Relaxed structures from a DFT study of amorphous W50Si20N30

They can include metastable forms and reference structures, such as a clean host or a free molecule. Learned potentials proposed many of the starting structures, and made any amorphous part.

A host's cell (33 N, 22 Si and 55 W atoms), relaxed in r2SCAN with forces of up to 0.25 eV/Å left:
110
Lattice="11.2798 -0.3042 -0.1732 -0.3084 11.0439 0.0843 -0.1736 0.0854 11.3708" pbc="T T T"
N 5.995 3.311 0.039
W -0.083 8.803 0.138
N 0.018 3.123 0.326
W 11.219 0.516 0.438
W 4.139 7.952 0.369
W 3.129 1.551 0.552
W 8.592 7.817 0.562
W 4.258 4.4 0.848
W 1.857 6.515 0.783
W 5.858 1.351 0.901
W 9.322 2.807 0.882
N 9.784 9.652 0.937
Si 1.742 10.324 0.85
N 2.178 4.609 1.326
Si 8.66 5.341 1.499
N 4.258 6.285 1.556
W 6.335 6.618 1.649
N 6.185 10.522 1.694
W 8.595 -0.187 1.891
Si 10.99 6.896 1.895
W 1.047 2.978 2.019
W 6.699 3.747 2
W 4.088 10.086 1.951
N 2.837 2.253 2.477
W 1.774 8.575 2.625
W 10.651 9.493 2.788
W 6.537 8.872 2.945
Si 10.567 1.037 2.954
W 1.924 0.527 3.098
N -0.109 4.257 3.079
W 4.619 1.94 3.156
W 8.071 2.035 3.222
N 6.24 5.302 3.234
W 8.941 7.099 3.211
W 3.872 7.275 3.218
N 8.561 9.204 3.214
W 1.295 5.649 3.449
W 9.442 4.401 3.756
N 3.153 5.441 3.833
N 4.678 9.087 3.798
W 4.777 4.433 4.162
Si 3.142 10.019 4.48
Si 6.977 0.121 4.564
N 5.355 0.857 4.694
W 0.487 2.992 4.718
N 2.432 8.316 4.781
N 8.386 3.036 4.936
W 6.882 6.294 4.891
W 0.163 8.091 4.947
W 8.419 8.858 5.162
W -0.026 0.211 5.432
Si 2.533 1.119 5.549
N 4.754 6.893 5.603
W 5.824 8.732 5.632
Si 0.206 5.525 5.712
Si 7.024 3.812 5.77
N 10.634 1.699 5.932
W 4.86 2.414 6.035
W 9.366 6.533 6.045
N 9.138 10.481 6.025
N 4.177 4.407 6.135
Si 2.54 3.562 6.224
Si 3.225 7.588 6.18
W 9.706 3.413 6.42
N 0.517 9.44 6.469
W 4.373 10.825 6.55
Si 5.176 5.716 6.934
N 4.04 8.894 6.972
N 6.134 1.047 7.094
W 7.343 10.697 7.092
N 2.407 6.708 7.402
Si 7.467 7.806 7.437
W 10.049 9.21 7.408
W 0.717 2.05 7.533
W 7.626 5.312 7.673
W 0.47 7.379 7.658
W 1.45 10.752 7.77
Si 5.918 3.261 8.042
W 1.302 4.783 7.981
Si 8.662 1.912 8.149
N 3.689 0.371 8.181
Si 10.141 5.111 8.167
N 4.794 6.45 8.523
W 5.324 8.861 8.513
W 3.548 2.323 8.899
W 5.751 0.601 9.031
N 7.108 2.381 9.02
N 3.053 4.396 9.03
W 10.205 0.234 9.143
W 9.497 7.338 9.16
Si 7.949 9.556 9.337
W 2.872 6.487 9.44
W 10.726 2.995 9.558
Si 1.349 8.807 9.599
N 9.892 9.258 9.608
N 7.136 4.941 9.688
N 3.178 8.579 9.81
Si 1.322 1.274 9.925
W 4.935 4.769 9.88
W 6.874 6.955 9.891
W 3.136 10.598 10.142
Si 0.289 6.437 10.169
N 5.421 8.166 10.378
N 4.416 1.339 10.543
W 9.022 5.149 10.498
Si 7.364 3.253 10.553
N 6.862 0.482 10.66
W 1.873 3.961 10.723
Si 8.562 0.84 10.883
W 6.348 9.589 11.328

A host's cell (33 N, 22 Si and 55 W atoms), relaxed in r2SCAN with forces of up to 0.27 eV/Å left:
110
Lattice="11.3451 -0.1096 0.0924 -0.1067 10.9869 0.0924 0.0926 0.0932 11.5322" pbc="T T T"
W 7.08 3.543 0.187
W 3.667 7.844 0.41
Si 0.453 10.757 0.603
Si 2.766 5.233 0.667
W 8.246 7.765 0.655
W 6.05 9.986 0.738
Si 5.623 1.481 0.775
Si 8.155 0.907 0.854
W 9.231 4.852 0.918
N 5.876 5.054 0.923
W 10.71 1.767 0.98
Si 6.039 6.804 0.981
Si 2.376 2.564 1.133
W 2.972 10.449 1.262
N 10.904 3.791 1.398
W 4.57 3.731 1.621
W 1.015 8.514 1.611
Si 9.948 9.513 2.029
W 0.615 5.558 2.077
N 8.36 6.137 2.096
N 4.811 7.193 2.122
N 2.658 1.123 2.21
Si 7.934 2.897 2.651
W 9.997 7.082 2.738
Si 7.17 8.728 2.725
W 3.149 6.433 2.896
W 6.432 0.333 2.992
N 11.014 1.703 3.026
W 4.629 9.052 2.959
W 0.924 0.357 3.078
Si 2.336 3.893 3.176
W 9.232 0.702 3.279
W 10.905 3.624 3.527
Si 5.234 2.521 3.699
Si 2.268 9.191 3.656
N 7.787 10.084 3.667
W 3.513 0.615 3.978
W 8.312 5.145 3.965
Si 0.934 7.25 3.958
N 6.378 5.098 4.333
N 5.061 10.501 4.419
W 10.906 9.325 4.494
W 5.994 7.086 4.574
W 4.445 4.775 4.658
N 10.632 7.315 4.828
Si 8.64 7.797 4.775
N 10.068 4.567 5.042
W 7.364 2.069 5.133
W 1.736 2.489 5.191
W 1.103 5.161 5.187
N 9.248 1.19 5.343
W 3.048 7.454 5.429
Si 5.171 9.282 5.606
W 8.271 10.302 5.615
W 1.848 10.191 5.864
N 3.065 0.997 6.036
W 4.573 2.357 6.075
W 9.434 3.098 6.234
N 0.105 2.375 6.308
W 10.837 0.298 6.381
W 6.949 4.898 6.404
W 9.668 6.088 6.392
N 3.683 9.181 6.417
Si 2.963 4.284 6.572
N 6.496 9.793 6.564
N 6.151 1.391 6.733
N 0.359 5.835 6.81
W 7.15 7.847 6.751
W 4.656 6.221 7.37
N 8.039 6.238 7.644
N 2.815 7 7.614
W 1.037 7.915 7.58
N 10.417 7.509 7.895
Si 8.938 9.756 7.92
W 7.27 2.455 8.003
N 1.83 9.692 8.052
W 2.779 0.463 8.187
N 9.341 2.795 8.223
N 5.634 7.812 8.151
W 6.551 10.916 8.23
W 11.298 2.022 8.42
N 4.48 10.697 8.38
Si 5.583 4.225 8.469
W 3.714 8.752 8.478
N 1.942 2.231 8.575
W 8.657 4.721 8.818
W 10.998 5.72 8.809
W 3.071 3.844 8.964
N 1.326 4.783 9.123
Si 10.711 10.758 9.137
W 8.847 7.6 9.283
W 2.239 6.519 9.762
N 7.633 2.995 9.933
N 4.147 7.308 10.039
W 1.433 9.536 10.145
N 6.268 10.282 10.139
W 9.221 1.815 10.173
W 6.009 8.189 10.203
W 8.292 10.347 10.31
W 1.823 1.562 10.518
N 11.21 2.415 10.531
Si 7.416 6.056 10.542
W 4.251 10.822 10.476
W 4.856 5.417 10.588
N 10.356 5.051 10.685
Si 4.124 2.642 10.932
Si 10.293 9.141 10.959
W 0.876 4.278 11.081
W 11.139 6.907 11.267
N 1.704 7.833 11.305

A host's cell (33 N, 22 Si and 55 W atoms), relaxed in r2SCAN with forces of up to 0.27 eV/Å left:
110
Lattice="11.2006 -0.0349 -0.2624 -0.0327 11.4527 -0.3125 -0.2598 -0.3156 11.1035" pbc="T T T"
Si 9.649 7.839 -0.393
W 2.625 10.15 -0.316
W 8.647 10.455 -0.274
W 1.063 7.457 -0.083
Si 6.533 6.928 0.232
N 6.588 2.467 0.317
W 10.563 1.511 0.431
W 4.089 7.736 0.554
N 8.624 0.888 0.659
N 3.111 2.968 0.66
N 4.354 9.764 0.732
W 6.891 4.397 0.786
W 2.815 4.981 0.834
W 9.334 5.615 0.856
W 6.439 9.402 0.857
N 4.902 4.667 0.958
W 10.963 9.689 1.067
Si 1.47 0.243 1.698
W 4.431 0.236 1.847
Si 6.415 1.804 1.964
W 1.528 2.866 2.021
W 0.489 5.567 2.212
W 4.27 3.173 2.325
Si 10.284 3.252 2.302
N 8.025 5.176 2.371
W 7.559 7.214 2.408
Si 1.318 7.984 2.37
Si 10.094 7.563 2.547
N 3.924 7.688 2.489
W 8.757 1.099 2.665
W 4.897 5.805 2.671
W 8.612 9.663 2.669
N 6.515 9.023 2.924
N 10.469 10.634 2.958
W 6.351 11.076 3.036
Si 2.647 4.948 3.425
W 6.948 3.704 3.506
Si 2.87 0.116 3.779
W 0.337 1.032 3.808
W 9.451 5.292 3.87
N 6.321 6.763 3.996
W 3.178 8.323 4.114
Si 2.517 2.412 4.317
W 0.707 9.744 4.253
Si 5.743 8.383 4.441
N 2.736 10.195 4.537
W 4.903 1.634 4.587
W 0.623 4.055 4.582
Si 7.377 1.518 4.713
W 0.807 6.947 4.725
W 9.48 2.728 4.845
Si 4.607 4.3 4.815
N 8.401 9.611 4.773
N 5.495 10.852 4.767
W 9.519 8.043 5.093
Si 6.941 5.623 5.182
W 9.574 -0.184 5.255
N 8.588 6.22 5.589
N 2.714 7.122 5.578
N 0.389 -0.067 5.766
W 4.148 10.67 6.136
W 6.543 3.295 6.198
W 2.72 5.299 6.307
W 6.597 9.815 6.301
W 0.884 2.07 6.39
Si 10.985 5.383 6.367
N 10.074 1.506 6.454
Si 3.337 1.826 6.508
N 0.994 4.152 6.684
W 4.268 7.83 6.688
W 0.221 9.483 6.849
N 8.172 -0.166 6.866
Si 6.772 7.367 7.041
N 9.706 8.444 7.104
W 8.654 4.764 7.201
N 2.227 10.437 7.325
W 8.298 1.879 7.447
W 5.351 5.36 7.359
W 5.376 1.366 7.778
N 1.149 8.075 7.818
N 4.861 9.567 7.818
N 9.726 3.322 8.026
N 10.552 10.882 8.046
Si 1.913 0.611 8.183
N 3.411 4.994 8.249
Si 8.74 10.88 8.186
W 10.825 7.097 8.335
Si 3.035 9.381 8.455
W 10.758 1.648 8.625
W 8.352 8.394 8.602
W 3.088 3.026 8.659
W 2.626 6.985 8.761
Si 6.495 3.537 8.852
W 5.531 7.741 9.187
W 7.621 5.894 9.335
N 5.875 0.353 9.448
N 1.228 2.838 9.407
N 0.207 5.578 9.647
W 8.945 3.573 9.865
N 6.796 9.212 9.923
W 7.628 1.328 10.023
W 4.63 5.108 10.008
W 4.982 10.231 9.974
Si -0.113 10.764 9.996
W 4.665 1.788 10.316
N 0.449 9.171 10.505
W 1.777 1.24 10.639
N 2.743 6.116 10.595
W 0.217 4.057 10.725
N 3.567 0.184 10.891
